Relaxed point defects in Al5AsP4 (Cmc21)

Each is one defect in a periodic cell, named by the atoms that it adds and removes. Nearby atoms may have rearranged, and its site needn't be the most stable one. Unless it was free, the lattice is the bulk crystal's, which may come from another functional.

Si in place of one P atom (Al40As8P31Si, charge +1), loosely relaxed in r2SCAN+rVV10:
80
Lattice="-9.7152 -3.3647 6.3889 9.7152 3.3647 6.3889 -9.7152 10.0941 0" pbc="T T T"
P -3.831 2.236 2.424
As 0.196 2.181 2.418
P -5.817 5.515 2.42
P -1.929 5.537 2.412
As -9.709 5.621 2.423
P -3.912 8.786 2.4
P -7.698 8.947 2.414
P -11.673 8.985 2.414
Al -5.789 1.135 3.209
Al -1.91 1.102 3.238
Al -7.739 4.419 3.241
Al -3.864 4.454 3.237
Al 0.06 4.505 3.169
Al -5.852 7.717 3.228
Al -13.602 7.823 3.161
Al -9.713 7.936 3.2
Al 2.263 1.042 3.254
Al -1.984 7.727 3.256
Al -3.979 10.819 3.476
P -13.629 7.781 5.51
P -7.722 -2.244 5.601
As -9.705 1.132 5.606
P -1.978 1.13 5.607
P 2.015 1.123 5.607
P -5.784 1.158 5.575
P -15.544 4.462 5.621
P -11.69 4.472 5.609
P -7.755 4.482 5.613
P -3.91 4.513 5.613
As 0.01 4.496 5.611
P -5.828 7.83 5.609
P -1.978 7.835 5.617
P 1.955 7.85 5.613
As -0.021 11.252 5.611
P 3.928 4.517 5.653
As -9.758 7.904 5.66
P -3.909 11.16 5.755
Al -5.771 -1.098 6.293
Al 0.008 2.174 6.341
Al -9.729 5.556 6.338
Al -9.685 -1.179 6.362
Al -11.707 2.256 6.432
Al -7.699 2.26 6.422
Al -3.886 2.294 6.419
Al 3.883 2.283 6.449
Al -17.415 5.642 6.425
Al -13.614 5.589 6.393
Al -5.843 5.609 6.429
Al -1.995 5.619 6.438
Al 2.001 5.633 6.441
Al 5.845 5.65 6.442
Al -0.016 8.913 6.368
Al -11.839 9 6.383
Al -7.714 8.998 6.422
Al 3.873 8.964 6.433
Al -2.002 12.384 6.444
Al -3.905 8.907 6.474
Si -5.316 -0.931 8.685
P -12.382 9.085 8.734
As -0.049 2.155 8.788
P -7.727 2.267 8.8
P 3.899 2.255 8.816
P -3.908 2.421 8.803
As -9.764 5.57 8.785
P -5.836 5.643 8.81
P -1.941 5.647 8.805
P 1.965 5.572 8.805
P -3.943 8.942 8.83
P -7.81 8.996 8.795
Al 1.988 1.115 9.627
Al -2.129 1.156 9.647
Al -7.714 4.478 9.634
Al -0.013 4.497 9.552
Al -3.879 4.597 9.634
Al -9.703 7.835 9.592
Al -5.884 7.843 9.636
Al -1.996 7.847 9.63
Al -5.764 1.256 9.673
P -1.971 1.131 12.01
P -3.908 4.51 12.01

Si in place of one P atom (Al40As8P31Si, charge +3), relaxed in r2SCAN+rVV10:
80
Lattice="-9.7152 -3.3647 6.3889 9.7152 3.3647 6.3889 -9.7152 10.0941 0" pbc="T T T"
P -3.906 2.247 2.432
As -0.01 2.161 2.388
As -9.77 5.596 2.421
P -5.816 5.632 2.421
P -2.049 5.645 2.398
P -11.743 8.934 2.415
P -7.777 8.974 2.418
P -3.95 8.987 2.419
Al -7.742 4.49 3.146
Al -2.042 1.044 3.238
Al -5.822 1.07 3.157
Al -3.943 4.47 3.235
Al -13.659 7.797 3.246
Al -9.75 7.907 3.177
Al -5.861 7.857 3.231
Al 1.987 1.074 3.273
Al -0.426 4.306 3.311
Al -2.062 7.848 3.27
P -5.738 1.049 5.513
P -7.763 4.58 5.493
P -7.76 -2.268 5.616
P -1.946 1.101 5.603
P 1.959 1.112 5.63
P -15.548 4.476 5.626
P -11.716 4.481 5.619
P -3.908 4.488 5.613
As 0.003 4.514 5.639
P -13.65 7.831 5.622
P -1.998 7.844 5.623
As -9.747 7.869 5.616
P -5.821 7.888 5.606
P -3.921 11.213 5.616
As -0.032 11.236 5.6
As -9.603 1.209 5.728
P 3.923 4.462 5.745
P 1.961 7.876 5.756
Al -7.485 2.399 6.24
Al -9.701 -1.156 6.332
Al -3.873 2.231 6.296
Al -9.74 5.548 6.322
Al -5.844 5.652 6.3
Al -5.851 -1.132 6.401
Al -0.002 2.171 6.38
Al -11.694 2.272 6.413
Al -17.466 5.615 6.441
Al -13.621 5.615 6.43
Al -0.066 8.947 6.394
Al -11.751 8.98 6.417
Al -7.744 8.981 6.42
Al -3.907 8.986 6.426
Al -2.028 12.355 6.438
Al 3.876 2.189 6.462
Al -2.021 5.644 6.451
Al 2.004 5.631 6.463
Al 5.852 5.636 6.463
Al 3.926 9.003 6.454
Si -6.34 3.065 8.419
P -4.047 2.306 8.709
P -5.836 5.433 8.713
P -5.873 -1.088 8.801
As -0.071 2.243 8.828
P 3.856 2.192 8.819
As -9.736 5.511 8.782
P -1.941 5.614 8.823
P 1.969 5.601 8.815
P -7.802 8.938 8.792
P -3.965 8.909 8.809
P -11.745 8.951 8.791
Al 1.948 1.066 9.64
Al 0.023 4.559 9.64
Al -13.653 7.84 9.631
Al -2.035 7.829 9.645
Al -9.762 7.873 9.559
Al -1.995 1.021 9.675
Al -3.818 4.512 9.657
Al -5.904 7.891 9.67
Al -5.716 0.991 9.849
Al -7.788 4.606 9.87
P -1.982 1.133 12.013
P -3.895 4.479 12.009

Si in place of one P atom (Al40As8P31Si, charge +2, atomic moments summing to 1.4 μB), relaxed in r2SCAN+rVV10:
80
Lattice="-9.7152 -3.3647 6.3889 9.7152 3.3647 6.3889 -9.7152 10.0941 0" pbc="T T T"
As 0.004 2.194 2.402
P -3.9 2.252 2.421
As -9.718 5.593 2.422
P -5.813 5.622 2.429
P -2.037 5.631 2.402
P -11.686 8.973 2.414
P -7.737 8.978 2.415
P -3.915 8.985 2.42
Al -5.815 1.101 3.216
Al -2.021 1.084 3.244
Al -7.714 4.468 3.229
Al -3.923 4.47 3.244
Al -0.156 4.491 3.182
Al -13.598 7.84 3.238
Al -5.829 7.85 3.241
Al -9.709 7.916 3.17
Al 2.016 1.091 3.252
Al -2.025 7.84 3.255
P -7.727 -2.256 5.608
As -9.745 1.115 5.612
P -5.759 1.096 5.607
P -1.961 1.116 5.607
P 1.99 1.113 5.614
P -15.512 4.485 5.621
P -11.69 4.487 5.608
P -7.73 4.494 5.619
P -3.899 4.487 5.618
As 0.006 4.512 5.614
P 3.924 4.484 5.624
P -13.609 7.845 5.616
As -9.704 7.875 5.61
P -5.799 7.851 5.618
P -1.975 7.858 5.615
P 1.982 7.865 5.649
P -3.903 11.214 5.619
As 0.008 11.239 5.611
Al -7.694 2.237 6.269
Al -9.72 5.554 6.348
Al -9.707 -1.21 6.351
Al -5.814 -1.13 6.421
Al 0.019 2.174 6.356
Al 3.895 2.245 6.433
Al -11.739 2.279 6.422
Al -3.858 2.264 6.417
Al -17.415 5.626 6.436
Al -13.598 5.621 6.431
Al -5.81 5.63 6.426
Al 2.019 5.637 6.439
Al 5.845 5.63 6.433
Al -2.008 5.651 6.436
Al -0.012 8.927 6.376
Al -11.709 8.992 6.431
Al -7.699 8.991 6.434
Al -3.889 8.987 6.431
Al 3.907 8.997 6.444
Al -2.002 12.354 6.435
P -5.803 -1.125 8.799
Si -7.782 2.241 8.832
As 0.015 2.219 8.797
P 3.916 2.238 8.81
P -3.86 2.268 8.795
As -9.727 5.574 8.791
P -5.776 5.629 8.806
P -1.969 5.628 8.803
P 1.987 5.611 8.811
P -11.685 8.967 8.802
P -7.733 8.974 8.803
P -3.903 8.982 8.809
Al 0.002 4.549 9.534
Al -5.694 1.074 9.648
Al -1.978 1.084 9.632
Al 2.017 1.094 9.63
Al -3.868 4.488 9.632
Al -13.59 7.838 9.634
Al -2.007 7.839 9.63
Al -9.703 7.922 9.566
Al -5.817 7.865 9.635
Al -7.688 4.599 9.697
P -1.975 1.109 11.996
P -3.911 4.482 12.003

Si in place of one P atom (Al90As18P71Si, charge -1), relaxed in r2SCAN+rVV10:
180
Lattice="9.7152 10.0941 -6.3889 -9.7152 10.0941 6.3889 9.7152 -3.3647 12.7779" pbc="T T T"
P 7.732 8.978 -3.978
Al 5.825 7.843 -3.159
Al 9.706 7.896 -3.234
Al 7.693 11.202 -3.162
P 3.908 4.487 -0.812
P 1.972 7.842 -0.783
P 5.802 7.843 -0.775
As 9.71 7.862 -0.786
P 3.906 11.21 -0.775
P 7.733 11.211 -0.783
P 1.977 14.575 -0.782
P 5.804 14.576 -0.777
Al 3.887 2.249 0.021
Al 2.018 5.619 0.045
Al 5.811 5.609 0.041
Al 3.884 8.977 0.033
Al 7.706 8.992 0.034
Al 11.716 8.989 0.043
Al 5.825 12.347 0.033
Al 9.715 12.271 -0.034
Al 2.003 12.357 0.037
Al 3.889 15.716 0.035
As -0.026 2.21 2.413
Si 3.912 2.251 2.414
P -1.972 5.61 2.413
P 1.97 5.647 2.416
P 5.807 5.644 2.422
As 9.706 5.585 2.41
As -0.011 8.972 2.407
P 3.909 8.983 2.417
P 7.746 8.996 2.41
P 11.693 8.97 2.419
P -1.98 12.348 2.401
P 1.975 12.347 2.412
P 5.803 12.344 2.419
As 9.721 12.32 2.412
As -0.013 15.668 2.406
P 3.907 15.713 2.42
P 1.948 19.05 2.416
Al 0.015 4.537 3.145
Al 2.004 1.094 3.239
Al 5.833 1.108 3.233
Al -3.887 4.479 3.226
Al 3.885 4.486 3.235
Al 7.689 4.456 3.222
Al -2.008 7.83 3.229
Al 1.993 7.846 3.229
Al 13.605 7.839 3.231
Al 5.838 7.855 3.222
Al 9.713 7.909 3.155
Al -3.883 11.199 3.214
Al 3.886 11.208 3.225
Al 7.714 11.207 3.232
Al 11.73 11.193 3.223
Al -0.007 11.288 3.159
Al -2.018 14.556 3.236
Al 2.003 14.565 3.231
Al 5.824 14.576 3.223
Al 3.886 17.955 3.218
P 1.957 1.099 5.627
P 5.823 1.102 5.631
As 0.005 4.499 5.596
P 3.909 4.499 5.633
P 7.733 4.475 5.604
P 11.689 4.479 5.6
P -5.807 7.848 5.612
P -1.978 7.841 5.603
P 1.972 7.847 5.607
P 5.806 7.848 5.61
P 13.623 7.84 5.615
P 17.455 7.845 5.61
As 9.711 7.867 5.601
P -7.745 11.202 5.571
P -3.906 11.201 5.576
As -0.005 11.239 5.602
P 3.91 11.214 5.61
P 7.739 11.211 5.608
P 11.693 11.204 5.603
P -1.988 14.568 5.609
P 1.972 14.578 5.607
P 5.805 14.577 5.609
P 3.909 17.943 5.61
Al 9.707 5.541 6.346
Al -0.004 8.914 6.349
Al 9.719 12.276 6.347
Al 5.83 -1.115 6.428
Al 3.887 2.247 6.389
Al 7.709 2.256 6.431
Al 11.718 2.26 6.419
Al -1.998 5.622 6.421
Al 2.008 5.628 6.431
Al 5.824 5.615 6.427
Al 13.599 5.611 6.423
Al 17.425 5.626 6.425
Al -7.709 9.004 6.434
Al -3.887 8.99 6.426
Al 3.886 8.98 6.416
Al 7.706 8.992 6.425
Al 11.719 8.987 6.424
Al 15.542 8.978 6.422
Al -2.024 12.347 6.434
Al 5.826 12.348 6.42
Al 2.003 12.358 6.423
Al -0.013 15.636 6.354
Al 3.886 15.717 6.418
Al 7.71 15.722 6.427
P 5.805 -1.121 8.813
P 3.913 2.245 8.79
P 7.743 2.249 8.805
P 11.685 2.249 8.79
P -1.969 5.6 8.798
P 1.979 5.616 8.806
P 5.813 5.612 8.812
As 9.716 5.59 8.792
P 13.62 5.611 8.807
P -3.89 8.958 8.809
As 0.004 8.953 8.794
P 3.912 8.977 8.801
P 7.736 8.98 8.8
P 11.685 8.98 8.8
P 15.5 8.979 8.806
P -1.948 12.331 8.804
P 1.996 12.344 8.798
P 5.814 12.343 8.805
As 9.722 12.32 8.792
P 3.913 15.706 8.805
P 7.742 15.711 8.801
Al 0.006 4.544 9.544
Al 9.711 7.911 9.542
Al 0.016 11.282 9.536
Al 9.718 14.642 9.546
Al 7.711 -2.26 9.626
Al 5.826 1.114 9.612
Al 13.603 1.123 9.603
Al 9.716 1.179 9.551
Al 3.891 4.47 9.606
Al 7.714 4.465 9.623
Al 11.719 4.462 9.621
Al -2.004 7.818 9.612
Al 2.006 7.833 9.618
Al 5.826 7.84 9.615
Al 13.592 7.841 9.618
Al 3.899 11.206 9.613
Al 7.718 11.198 9.615
Al 11.724 11.197 9.621
Al 2.004 14.564 9.613
Al 5.83 14.574 9.614
P 5.808 1.114 12.001
As 9.723 1.133 11.994
As -0.002 4.503 11.987
P 3.912 4.476 11.992
P 7.742 4.477 11.996
P -1.976 7.839 11.99
P 1.978 7.843 11.992
P 5.806 7.844 11.997
As 9.714 7.869 11.984
As 0.002 11.234 11.981
P 3.912 11.209 11.996
P 7.739 11.209 11.987
P 5.803 14.575 11.997
As 9.717 14.597 11.989
Al 9.728 -1.194 12.749
Al 9.716 5.547 12.743
Al -0.003 8.912 12.731
Al 9.713 12.277 12.74
Al 3.889 2.248 12.807
Al 7.718 2.256 12.816
Al 2.008 5.622 12.806
Al 5.828 5.61 12.805
Al 3.888 8.979 12.811
Al 7.71 8.993 12.809
Al 5.828 12.345 12.805
P 3.91 2.248 15.192
P 1.977 5.607 15.177
P 5.8 5.605 15.184
As -0.006 8.957 15.171
P 3.908 8.978 15.19
P 5.807 12.348 15.184
Al 3.886 4.478 16.008
Al 1.996 7.826 15.994

Si in place of one P atom (Al90As18P71Si, atomic moments summing to 0.4 μB), relaxed in r2SCAN+rVV10:
180
Lattice="9.7152 10.0941 -6.3889 -9.7152 10.0941 6.3889 9.7152 -3.3647 12.7779" pbc="T T T"
P 7.75 8.98 -3.979
Al 5.831 7.849 -3.161
Al 9.707 7.885 -3.227
Al 7.738 11.195 -3.156
P 3.912 4.504 -0.824
P 1.978 7.851 -0.785
P 5.81 7.852 -0.778
As 9.717 7.863 -0.784
P 3.915 11.213 -0.777
P 7.747 11.211 -0.784
P 1.978 14.573 -0.783
P 5.809 14.573 -0.777
Al 2.019 5.631 0.035
Al 5.817 5.62 0.032
Al 3.891 8.983 0.033
Al 7.714 8.994 0.039
Al 5.832 12.346 0.033
Al 9.717 12.28 -0.026
Al 2.007 12.356 0.036
Al 3.891 15.706 0.032
Al 11.725 8.969 0.061
As 0.063 2.221 2.406
Si 3.905 2.31 2.371
P -1.966 5.605 2.413
As 9.701 5.578 2.409
P 1.968 5.663 2.41
P 5.806 5.65 2.418
As -0.011 8.972 2.407
P 3.912 8.989 2.417
P 7.75 8.992 2.413
P 11.694 8.964 2.43
P 1.975 12.341 2.411
P 5.81 12.338 2.417
As 9.724 12.319 2.415
P -1.976 12.35 2.4
As -0.005 15.665 2.403
P 3.911 15.687 2.417
P 1.974 19.024 2.406
Al -3.881 4.479 3.229
Al 7.679 4.465 3.234
Al 0.023 4.553 3.158
Al -2.004 7.828 3.227
Al 13.606 7.832 3.24
Al 1.996 7.863 3.233
Al 5.834 7.864 3.227
Al 9.71 7.902 3.162
Al -3.881 11.198 3.201
Al 3.889 11.212 3.228
Al 7.716 11.203 3.236
Al 11.727 11.19 3.234
Al -0.007 11.287 3.159
Al -2.018 14.56 3.231
Al 2.004 14.553 3.233
Al 5.831 14.563 3.229
Al 3.891 17.906 3.232
Al 2.019 1.009 3.298
Al 3.877 4.542 3.263
P 1.975 1.092 5.65
As 0.011 4.504 5.603
P 3.909 4.506 5.648
P 7.731 4.48 5.61
P 11.691 4.484 5.602
P -5.802 7.839 5.608
P -1.974 7.839 5.602
P 13.632 7.842 5.621
P 17.465 7.848 5.615
P 1.974 7.854 5.609
P 5.806 7.853 5.613
As 9.714 7.869 5.605
P -7.741 11.195 5.565
P -3.902 11.196 5.571
As -0.008 11.24 5.605
P 3.908 11.216 5.612
P 7.74 11.211 5.61
P 11.694 11.204 5.609
P -1.985 14.574 5.606
P 1.974 14.574 5.608
P 5.808 14.574 5.613
P 3.913 17.931 5.617
P 5.811 1.096 5.651
Al -5.824 12.358 6.348
Al 5.829 -1.132 6.446
Al 3.892 2.263 6.423
Al 7.713 2.265 6.435
Al 11.716 2.266 6.416
Al 9.712 5.545 6.35
Al -1.999 5.622 6.423
Al 2.005 5.641 6.443
Al 5.829 5.628 6.438
Al 13.604 5.613 6.424
Al 17.431 5.626 6.424
Al -0.004 8.916 6.35
Al -7.702 8.993 6.417
Al -3.887 8.981 6.412
Al 3.888 8.986 6.422
Al 7.709 8.994 6.428
Al 11.725 8.987 6.428
Al 15.551 8.981 6.424
Al 5.826 12.346 6.423
Al 9.719 12.275 6.351
Al -2.028 12.354 6.421
Al 2 12.357 6.426
Al -0.007 15.634 6.354
Al 3.888 15.703 6.424
Al 7.712 15.718 6.43
P 5.805 -1.123 8.825
P 3.912 2.249 8.808
P 7.741 2.252 8.807
P 11.686 2.257 8.786
P -1.97 5.595 8.799
P 1.976 5.62 8.814
P 5.812 5.617 8.818
As 9.718 5.592 8.794
P 13.629 5.615 8.807
P -3.903 8.928 8.8
As -0.006 8.953 8.796
P 3.911 8.979 8.806
P 7.743 8.981 8.801
P 11.703 8.979 8.802
P 15.543 8.978 8.809
P -2.041 12.335 8.802
P 1.959 12.34 8.801
P 5.801 12.344 8.806
As 9.717 12.318 8.794
P 3.907 15.701 8.807
P 7.741 15.708 8.804
Al 9.719 1.184 9.547
Al 9.722 7.913 9.543
Al -0.032 11.277 9.539
Al 9.719 14.64 9.543
Al 7.715 -2.264 9.629
Al 5.829 1.114 9.62
Al 13.605 1.131 9.589
Al 0.007 4.544 9.552
Al 3.891 4.479 9.616
Al 7.715 4.47 9.626
Al 11.723 4.47 9.62
Al -1.996 7.805 9.622
Al 2.006 7.839 9.624
Al 5.831 7.847 9.619
Al 13.616 7.842 9.618
Al 3.881 11.208 9.615
Al 7.709 11.198 9.616
Al 11.723 11.196 9.621
Al 1.998 14.559 9.618
Al 5.828 14.572 9.615
Al -3.912 11.117 9.673
P 5.81 1.115 12.004
As 9.725 1.139 11.991
As 0.001 4.502 11.993
P 3.913 4.478 11.998
P 7.745 4.478 11.998
P -1.975 7.839 11.996
P 1.977 7.847 11.996
P 5.807 7.847 12
As 9.717 7.871 11.986
As -0.005 11.236 11.98
P 3.908 11.214 11.997
P 7.738 11.212 11.987
P 5.808 14.58 11.997
As 9.72 14.596 11.988
Al 9.74 -1.186 12.733
Al 9.718 5.551 12.741
Al -0.002 8.915 12.736
Al 9.715 12.274 12.736
Al 3.891 2.249 12.81
Al 7.718 2.259 12.816
Al 2.01 5.624 12.807
Al 5.83 5.613 12.804
Al 3.89 8.984 12.808
Al 7.713 8.996 12.807
Al 5.829 12.35 12.801
P 3.913 2.242 15.194
P 1.979 5.605 15.177
P 5.804 5.602 15.183
As -0.005 8.959 15.176
P 3.912 8.982 15.188
P 5.811 12.355 15.179
Al 3.889 4.473 16.001
Al 2.002 7.826 15.981
